Relaxed structures from a DFT study of interstitial Co at the Frank partial of interstitial type in Si (Fd-3m)

They can include metastable forms and reference structures, such as a clean host or a free molecule. Learned potentials proposed many of the starting structures, and made any amorphous part.

The defect in the dipole's cell (CoSi624, charge +1, net moment 0.5 μB), relaxed in r2SCAN:
625
Lattice="20.0514 -20.3168 -0.0005 20.2121 20.3168 -0.0013 0 0 15.3992" pbc="T T T"
Si 25.358 -12.396 0.02
Si 18.649 -9.756 0.017
Si 14.119 -9.157 0.003
Si 20.897 -9.011 0.037
Si 14.135 -6.766 0.041
Si 25.577 6.775 0.043
Si 18.8 9.018 0.038
Si 25.585 9.172 0.001
Si 21.05 9.766 0.016
Si 14.331 12.403 0.023
Si 25.37 -10.053 0.056
Si 27.657 -9.528 0.098
Si 27.648 -7.148 0.11
Si 20.919 -6.661 0.075
Si 29.916 -6.574 0.116
Si 23.197 -5.978 0.094
Si 16.369 -5.895 0.065
Si 23.236 -3.602 0.131
Si 16.382 -3.516 0.115
Si 11.798 -2.809 0.119
Si 18.66 -2.738 0.124
Si 21.047 2.748 0.125
Si 27.907 2.815 0.118
Si 23.331 3.522 0.118
Si 16.457 3.604 0.137
Si 23.34 5.904 0.064
Si 16.499 5.98 0.097
Si 9.778 6.559 0.13
Si 18.78 6.667 0.076
Si 12.044 7.139 0.116
Si 12.038 9.521 0.098
Si 14.322 10.057 0.058
Si 29.927 -4.183 0.153
Si 25.521 -2.901 0.155
Si 18.711 -0.366 0.187
Si 20.987 0.375 0.185
Si 14.169 2.895 0.165
Si 9.76 4.161 0.176
Si 25.501 -0.48 0.259
Si 14.176 0.475 0.277
Si 11.915 -0.294 0.424
Si 27.754 0.284 0.389
Si 8.295 -1.34 1.471
Si 31.279 1.404 1.494
Si 6.007 -1.136 1.598
Si 33.584 1.178 1.646
Si 33.677 -1.087 1.697
Si 5.951 1.126 1.661
Si 3.84 1.956 1.742
Si 37.802 1.982 1.74
Si 22.077 18.347 1.735
Si 19.738 -19.147 1.757
Si 17.562 -15.992 1.839
Si 6.381 -4.767 1.84
Si 8.5 -3.635 1.839
Si 35.794 -1.933 1.758
Si 33.342 4.815 1.843
Si 22.125 16.005 1.835
Si 19.928 19.158 1.756
Si 24.117 -16.06 1.873
Si 19.757 -15.203 1.857
Si 26.442 -13.252 1.945
Si 13.101 -13.179 1.861
Si 19.753 -12.872 1.899
Si 15.28 -12.214 1.887
Si 21.988 -12.148 1.92
Si 15.28 -9.859 1.925
Si 10.811 -9.56 1.887
Si 17.507 -9.011 1.946
Si 10.856 -7.183 1.885
Si 33.317 -4.721 1.9
Si 35.613 -4.24 1.872
Si 31.23 3.717 1.883
Si 6.363 4.739 1.9
Si 28.832 7.24 1.859
Si 22.199 9.025 1.944
Si 28.884 9.616 1.88
Si 24.426 9.883 1.922
Si 17.703 12.153 1.919
Si 24.431 12.241 1.885
Si 19.938 12.881 1.897
Si 26.611 13.224 1.863
Si 13.245 13.265 1.946
Si 19.93 15.213 1.855
Si 28.739 -10.443 2.027
Si 22.005 -9.814 1.96
Si 24.28 -9.194 1.983
Si 30.996 -7.498 2.033
Si 24.294 -6.835 2.016
Si 17.52 -6.65 1.986
Si 26.573 -6.228 2.039
Si 12.979 -6.024 1.969
Si 19.781 -5.881 2.004
Si 12.967 -3.589 2.034
Si 19.812 -3.518 2.045
Si 15.228 -2.733 2.048
Si 24.495 2.737 2.048
Si 19.892 3.526 2.045
Si 19.923 5.89 2.004
Si 26.738 6.021 1.971
Si 13.111 6.206 2.045
Si 22.187 6.663 1.984
Si 15.391 6.826 2.019
Si 8.696 7.493 2.04
Si 15.41 9.19 1.984
Si 17.686 9.817 1.959
Si 10.956 10.439 2.027
Si 26.599 -3.832 2.068
Si 28.875 -3.214 2.103
Si 22.099 -2.793 2.061
Si 22.126 -0.416 2.116
Si 17.573 0.422 2.12
Si 17.601 2.799 2.064
Si 10.793 3.155 2.136
Si 26.773 3.571 2.057
Si 13.074 3.799 2.081
Si 15.305 -0.338 2.174
Si 24.393 0.339 2.167
Si 28.767 -0.808 2.336
Si 10.876 0.718 2.424
Si 8.823 -0.07 3.334
Si 30.732 0.035 3.3
Si 5.028 -1.926 3.545
Si 32.483 -1.55 3.633
Si 2.872 -1.159 3.65
Si 7.151 1.595 3.58
Si 34.635 1.959 3.557
Co 30.435 2.29 3.614
Si 20.753 -18.342 3.685
Si 36.823 -1.138 3.67
Si 2.839 1.155 3.668
Si 36.79 1.177 3.652
Si 18.912 18.354 3.684
Si 20.831 -15.999 3.779
Si 23.049 -15.263 3.801
Si 16.48 -15.22 3.773
Si 16.437 -12.898 3.811
Si 23.078 -12.949 3.843
Si 18.648 -12.096 3.828
Si 11.971 -10.185 3.817
Si 9.706 -6.536 3.802
Si 5.177 -4.216 3.755
Si 9.726 -4.146 3.788
Si 32.237 -3.856 3.822
Si 7.444 3.881 3.822
Si 34.525 4.249 3.762
Si 29.914 4.402 3.841
Si 30.014 6.726 3.79
Si 32.175 7.782 3.796
Si 25.586 9.171 3.848
Si 27.739 10.255 3.814
Si 21.05 12.108 3.825
Si 27.783 12.62 3.794
Si 23.263 12.917 3.806
Si 16.611 12.959 3.84
Si 23.222 15.239 3.766
Si 16.635 15.274 3.797
Si 18.853 16.011 3.775
Si 25.359 -12.395 3.871
Si 25.371 -10.052 3.907
Si 18.649 -9.756 3.869
Si 27.658 -9.526 3.95
Si 14.132 -9.139 3.854
Si 20.896 -9.013 3.889
Si 14.14 -6.754 3.892
Si 20.916 -6.664 3.927
Si 23.193 -5.985 3.946
Si 16.374 -5.889 3.916
Si 28.021 2.696 3.924
Si 23.341 5.902 3.91
Si 16.499 5.98 3.947
Si 18.779 6.667 3.925
Si 25.577 6.775 3.885
Si 18.8 9.018 3.887
Si 12.037 9.521 3.949
Si 21.049 9.766 3.865
Si 14.322 10.056 3.907
Si 14.331 12.402 3.87
Si 27.649 -7.145 3.964
Si 29.916 -6.567 3.974
Si 29.926 -4.172 4.012
Si 23.232 -3.613 3.983
Si 16.384 -3.511 3.966
Si 25.516 -2.923 4.005
Si 11.798 -2.81 3.969
Si 18.662 -2.735 3.975
Si 18.713 -0.364 4.037
Si 20.99 0.376 4.034
Si 21.048 2.748 3.972
Si 14.169 2.895 4.015
Si 23.331 3.52 3.96
Si 16.456 3.604 3.986
Si 9.759 4.161 4.026
Si 9.777 6.559 3.98
Si 12.043 7.139 3.966
Si 25.509 -0.513 4.11
Si 14.176 0.474 4.127
Si 27.78 0.216 4.231
Si 11.914 -0.294 4.275
Si 8.294 -1.339 5.321
Si 6.006 -1.136 5.449
Si 31.446 1.414 5.396
Si 33.721 -1.095 5.538
Si 5.95 1.126 5.511
Si 33.719 1.171 5.488
Si 19.737 -19.146 5.605
Si 35.828 -1.943 5.597
Si 3.839 1.956 5.593
Si 37.802 1.984 5.588
Si 22.077 18.347 5.584
Si 19.928 19.159 5.604
Si 24.117 -16.06 5.723
Si 17.566 -15.99 5.694
Si 19.76 -15.201 5.71
Si 13.099 -13.182 5.726
Si 15.278 -12.215 5.741
Si 10.812 -9.559 5.744
Si 10.856 -7.182 5.739
Si 6.381 -4.766 5.69
Si 33.321 -4.726 5.746
Si 35.619 -4.246 5.721
Si 8.499 -3.635 5.689
Si 31.203 3.713 5.679
Si 33.321 4.812 5.687
Si 28.836 7.239 5.747
Si 28.887 9.616 5.744
Si 24.431 12.241 5.734
Si 19.938 12.881 5.746
Si 26.61 13.225 5.714
Si 19.93 15.213 5.704
Si 22.126 16.005 5.685
Si 26.442 -13.252 5.796
Si 19.756 -12.87 5.75
Si 21.991 -12.144 5.771
Si 15.279 -9.86 5.777
Si 22.01 -9.809 5.811
Si 24.286 -9.186 5.834
Si 17.506 -9.011 5.798
Si 17.52 -6.65 5.838
Si 12.979 -6.024 5.821
Si 26.798 3.552 5.817
Si 6.363 4.739 5.751
Si 26.745 6.009 5.796
Si 22.187 6.662 5.83
Si 22.199 9.025 5.792
Si 15.41 9.19 5.833
Si 17.686 9.817 5.808
Si 24.427 9.882 5.769
Si 17.703 12.153 5.768
Si 13.248 13.261 5.794
Si 28.74 -10.443 5.878
Si 30.997 -7.498 5.885
Si 24.304 -6.824 5.868
Si 26.586 -6.21 5.893
Si 19.781 -5.88 5.855
Si 26.619 -3.806 5.925
Si 12.967 -3.589 5.885
Si 19.812 -3.517 5.896
Si 22.1 -2.792 5.911
Si 15.228 -2.733 5.898
Si 24.508 2.735 5.877
Si 17.602 2.799 5.913
Si 19.892 3.527 5.892
Si 13.074 3.799 5.931
Si 19.923 5.89 5.852
Si 13.111 6.206 5.895
Si 15.391 6.826 5.869
Si 8.697 7.493 5.89
Si 10.957 10.439 5.877
Si 28.9 -3.168 5.975
Si 22.131 -0.415 5.964
Si 15.305 -0.338 6.024
Si 24.401 0.338 6.006
Si 17.573 0.423 5.969
Si 10.793 3.155 5.986
Si 28.813 -0.736 6.246
Si 10.875 0.718 6.274
Si 8.821 -0.07 7.184
Si 30.843 0.082 7.189
Si 5.026 -1.926 7.396
Si 7.149 1.595 7.431
Si 34.674 1.958 7.436
Si 20.751 -18.342 7.536
Si 32.521 -1.574 7.454
Si 2.869 -1.159 7.501
Si 36.831 -1.14 7.521
Si 2.837 1.155 7.518
Si 36.82 1.175 7.516
Si 18.918 18.352 7.535
Si 20.832 -16 7.63
Si 16.471 -15.22 7.622
Si 5.177 -4.216 7.605
Si 9.725 -4.144 7.638
Si 29.962 4.176 7.63
Si 34.513 4.247 7.609
Si 32.126 7.733 7.648
Si 27.782 12.623 7.646
Si 23.222 15.239 7.615
Si 16.638 15.271 7.648
Si 18.856 16.009 7.625
Si 23.05 -15.262 7.651
Si 16.438 -12.898 7.663
Si 23.079 -12.948 7.693
Si 25.36 -12.393 7.721
Si 18.649 -12.094 7.679
Si 11.958 -10.221 7.669
Si 18.652 -9.754 7.719
Si 14.119 -9.157 7.705
Si 20.9 -9.008 7.739
Si 14.135 -6.766 7.743
Si 9.706 -6.534 7.654
Si 32.245 -3.868 7.669
Si 7.444 3.881 7.672
Si 29.994 6.567 7.65
Si 25.582 6.767 7.719
Si 18.801 9.018 7.736
Si 25.587 9.167 7.692
Si 21.05 9.766 7.714
Si 27.736 10.259 7.669
Si 21.05 12.107 7.674
Si 14.333 12.401 7.719
Si 23.263 12.916 7.655
Si 16.613 12.956 7.691
Si 25.373 -10.05 7.757
Si 27.659 -9.524 7.8
Si 27.653 -7.141 7.814
Si 20.922 -6.657 7.777
Si 29.919 -6.563 7.825
Si 23.201 -5.972 7.796
Si 16.369 -5.895 7.766
Si 23.243 -3.597 7.833
Si 16.382 -3.515 7.816
Si 11.798 -2.81 7.82
Si 18.66 -2.737 7.824
Si 21.052 2.748 7.816
Si 27.905 2.817 7.801
Si 23.339 3.52 7.795
Si 16.457 3.604 7.836
Si 23.343 5.902 7.755
Si 16.499 5.98 7.796
Si 9.778 6.558 7.83
Si 18.78 6.667 7.774
Si 12.044 7.138 7.816
Si 12.038 9.521 7.799
Si 14.323 10.055 7.757
Si 29.933 -4.166 7.867
Si 25.53 -2.891 7.857
Si 18.713 -0.365 7.886
Si 20.991 0.375 7.881
Si 14.169 2.895 7.865
Si 9.759 4.161 7.876
Si 25.524 -0.469 7.963
Si 14.175 0.474 7.976
Si 11.914 -0.294 8.124
Si 27.787 0.298 8.1
Si 8.292 -1.339 9.171
Si 31.38 1.361 9.175
Si 6.004 -1.136 9.299
Si 33.666 1.156 9.318
Si 35.834 -1.945 9.449
Si 33.726 -1.106 9.38
Si 5.946 1.127 9.362
Si 3.835 1.956 9.446
Si 22.076 18.346 9.437
Si 19.747 -19.147 9.464
Si 17.563 -15.991 9.541
Si 6.38 -4.766 9.541
Si 8.498 -3.634 9.54
Si 37.816 1.984 9.452
Si 31.189 3.66 9.533
Si 33.307 4.793 9.541
Si 22.126 16.004 9.535
Si 19.928 19.158 9.458
Si 24.118 -16.061 9.573
Si 19.758 -15.201 9.559
Si 26.443 -13.252 9.645
Si 13.084 -13.197 9.569
Si 19.757 -12.869 9.6
Si 15.267 -12.225 9.589
Si 21.991 -12.143 9.621
Si 15.275 -9.868 9.626
Si 10.808 -9.567 9.591
Si 17.503 -9.014 9.647
Si 10.855 -7.188 9.588
Si 33.325 -4.729 9.598
Si 35.622 -4.247 9.571
Si 6.364 4.739 9.6
Si 28.841 7.219 9.583
Si 22.199 9.024 9.641
Si 28.888 9.599 9.589
Si 24.428 9.878 9.616
Si 17.703 12.152 9.619
Si 24.431 12.238 9.583
Si 19.938 12.88 9.596
Si 26.609 13.225 9.566
Si 13.25 13.26 9.644
Si 19.931 15.212 9.555
Si 28.741 -10.443 9.728
Si 22.011 -9.808 9.66
Si 24.287 -9.183 9.684
Si 30.999 -7.497 9.735
Si 24.306 -6.82 9.717
Si 17.519 -6.653 9.687
Si 26.587 -6.204 9.741
Si 12.977 -6.027 9.67
Si 19.781 -5.88 9.704
Si 12.966 -3.591 9.734
Si 19.812 -3.517 9.745
Si 15.227 -2.734 9.748
Si 24.477 2.744 9.738
Si 19.895 3.527 9.739
Si 26.737 3.602 9.719
Si 19.924 5.89 9.701
Si 26.726 6.041 9.66
Si 13.111 6.205 9.744
Si 22.189 6.661 9.678
Si 15.392 6.826 9.719
Si 8.697 7.494 9.74
Si 15.411 9.19 9.684
Si 17.687 9.816 9.659
Si 10.957 10.44 9.727
Si 26.621 -3.797 9.773
Si 28.9 -3.154 9.824
Si 22.1 -2.789 9.76
Si 22.127 -0.412 9.813
Si 17.572 0.423 9.818
Si 17.604 2.799 9.762
Si 10.794 3.155 9.835
Si 13.074 3.799 9.78
Si 15.305 -0.339 9.873
Si 24.394 0.348 9.86
Si 28.814 -0.715 10.104
Si 10.876 0.718 10.124
Si 8.823 -0.07 11.033
Si 30.851 0.09 11.037
Si 5.025 -1.924 11.247
Si 32.521 -1.576 11.298
Si 7.151 1.595 11.279
Si 34.637 1.946 11.268
Si 20.749 -18.342 11.396
Si 2.867 -1.159 11.354
Si 36.825 -1.141 11.377
Si 2.836 1.155 11.374
Si 36.793 1.174 11.359
Si 18.913 18.353 11.389
Si 20.832 -16 11.478
Si 23.049 -15.262 11.5
Si 16.467 -15.224 11.47
Si 16.433 -12.902 11.51
Si 23.08 -12.948 11.542
Si 18.645 -12.096 11.527
Si 11.956 -10.224 11.516
Si 9.705 -6.537 11.502
Si 5.175 -4.214 11.455
Si 9.725 -4.146 11.487
Si 32.245 -3.869 11.519
Si 7.445 3.881 11.521
Si 29.968 4.172 11.486
Si 34.509 4.238 11.457
Si 29.991 6.564 11.496
Si 32.123 7.728 11.495
Si 25.583 9.174 11.548
Si 27.74 10.25 11.515
Si 21.05 12.107 11.525
Si 27.784 12.616 11.494
Si 23.263 12.914 11.505
Si 16.613 12.957 11.542
Si 23.221 15.237 11.466
Si 16.637 15.271 11.5
Si 18.855 16.009 11.476
Si 25.36 -12.393 11.57
Si 25.373 -10.05 11.606
Si 18.65 -9.756 11.568
Si 27.659 -9.523 11.648
Si 14.117 -9.159 11.553
Si 20.898 -9.009 11.588
Si 14.134 -6.768 11.591
Si 20.921 -6.658 11.626
Si 23.2 -5.972 11.645
Si 16.368 -5.896 11.615
Si 23.335 5.907 11.61
Si 16.501 5.98 11.647
Si 18.782 6.666 11.624
Si 25.57 6.781 11.584
Si 18.801 9.018 11.587
Si 12.039 9.519 11.647
Si 21.051 9.765 11.564
Si 14.323 10.055 11.607
Si 14.333 12.401 11.571
Si 27.652 -7.141 11.662
Si 29.918 -6.561 11.672
Si 29.933 -4.163 11.713
Si 23.241 -3.597 11.682
Si 16.381 -3.516 11.665
Si 25.527 -2.89 11.706
Si 11.798 -2.811 11.669
Si 18.659 -2.737 11.673
Si 18.71 -0.365 11.735
Si 20.986 0.376 11.731
Si 21.044 2.749 11.671
Si 27.9 2.824 11.658
Si 14.17 2.895 11.714
Si 23.324 3.526 11.66
Si 16.459 3.604 11.685
Si 9.759 4.16 11.726
Si 9.778 6.558 11.679
Si 12.044 7.137 11.665
Si 25.515 -0.468 11.813
Si 14.176 0.474 11.826
Si 11.915 -0.294 11.974
Si 27.773 0.303 11.95
Si 8.295 -1.339 13.02
Si 31.367 1.367 13.028
Si 6.007 -1.136 13.148
Si 33.708 -1.103 13.236
Si 5.953 1.126 13.212
Si 33.653 1.16 13.173
Si 19.724 -19.147 13.315
Si 35.818 -1.942 13.303
Si 3.843 1.956 13.295
Si 37.784 1.98 13.303
Si 22.072 18.347 13.289
Si 19.921 19.158 13.312
Si 24.118 -16.06 13.422
Si 17.563 -15.993 13.388
Si 19.758 -15.203 13.406
Si 13.085 -13.196 13.416
Si 19.755 -12.871 13.448
Si 15.267 -12.224 13.437
Si 10.808 -9.568 13.439
Si 10.855 -7.189 13.436
Si 6.38 -4.765 13.388
Si 35.618 -4.246 13.421
Si 8.499 -3.634 13.388
Si 31.19 3.665 13.394
Si 6.363 4.739 13.45
Si 33.309 4.795 13.389
Si 28.844 7.211 13.433
Si 28.889 9.594 13.439
Si 24.43 12.24 13.435
Si 19.938 12.88 13.447
Si 26.609 13.227 13.411
Si 19.93 15.212 13.406
Si 22.125 16.004 13.385
Si 26.443 -13.253 13.494
Si 21.99 -12.145 13.469
Si 15.275 -9.868 13.474
Si 22.009 -9.81 13.509
Si 24.285 -9.186 13.532
Si 17.503 -9.015 13.495
Si 17.518 -6.653 13.536
Si 12.977 -6.028 13.519
Si 33.321 -4.726 13.45
Si 26.727 6.041 13.514
Si 22.187 6.663 13.534
Si 22.198 9.025 13.493
Si 15.411 9.19 13.534
Si 17.687 9.817 13.509
Si 24.426 9.881 13.472
Si 17.703 12.153 13.47
Si 13.248 13.261 13.496
Si 28.74 -10.444 13.576
Si 30.998 -7.502 13.58
Si 24.304 -6.823 13.566
Si 26.584 -6.208 13.589
Si 19.779 -5.881 13.553
Si 26.617 -3.802 13.62
Si 12.966 -3.592 13.583
Si 19.81 -3.518 13.594
Si 22.098 -2.79 13.609
Si 15.227 -2.734 13.597
Si 24.478 2.743 13.594
Si 17.602 2.799 13.614
Si 19.892 3.527 13.595
Si 26.742 3.601 13.58
Si 13.075 3.799 13.63
Si 19.923 5.89 13.554
Si 13.111 6.205 13.594
Si 15.392 6.826 13.569
Si 8.697 7.493 13.589
Si 10.957 10.436 13.574
Si 28.896 -3.161 13.668
Si 22.121 -0.413 13.663
Si 15.305 -0.339 13.723
Si 24.385 0.346 13.71
Si 17.572 0.422 13.669
Si 10.794 3.155 13.685
Si 28.799 -0.722 13.939
Si 10.877 0.718 13.973
Si 8.825 -0.071 14.883
Si 30.814 0.103 14.891
Si 5.028 -1.926 15.095
Si 7.154 1.595 15.13
Si 34.601 1.945 15.138
Si 20.752 -18.342 15.236
Si 32.493 -1.561 15.157
Si 2.872 -1.16 15.2
Si 36.811 -1.14 15.231
Si 2.838 1.154 15.218
Si 36.765 1.175 15.22
Si 18.903 18.355 15.242
Si 20.831 -16 15.327
Si 23.049 -15.263 15.349
Si 16.474 -15.224 15.317
Si 9.706 -6.534 15.349
Si 5.177 -4.216 15.305
Si 9.725 -4.144 15.336
Si 34.516 4.242 15.301
Si 29.999 6.559 15.347
Si 32.127 7.731 15.342
Si 27.782 12.624 15.34
Si 23.222 15.239 15.316
Si 18.852 16.011 15.327
Si 16.435 -12.901 15.357
Si 23.078 -12.95 15.392
Si 18.647 -12.097 15.376
Si 11.958 -10.221 15.364
Si 32.237 -3.861 15.371
Si 7.445 3.881 15.371
Si 29.984 4.159 15.367
Si 27.736 10.261 15.357
Si 21.05 12.108 15.375
Si 23.262 12.916 15.356
Si 16.611 12.959 15.393
Si 16.634 15.275 15.351
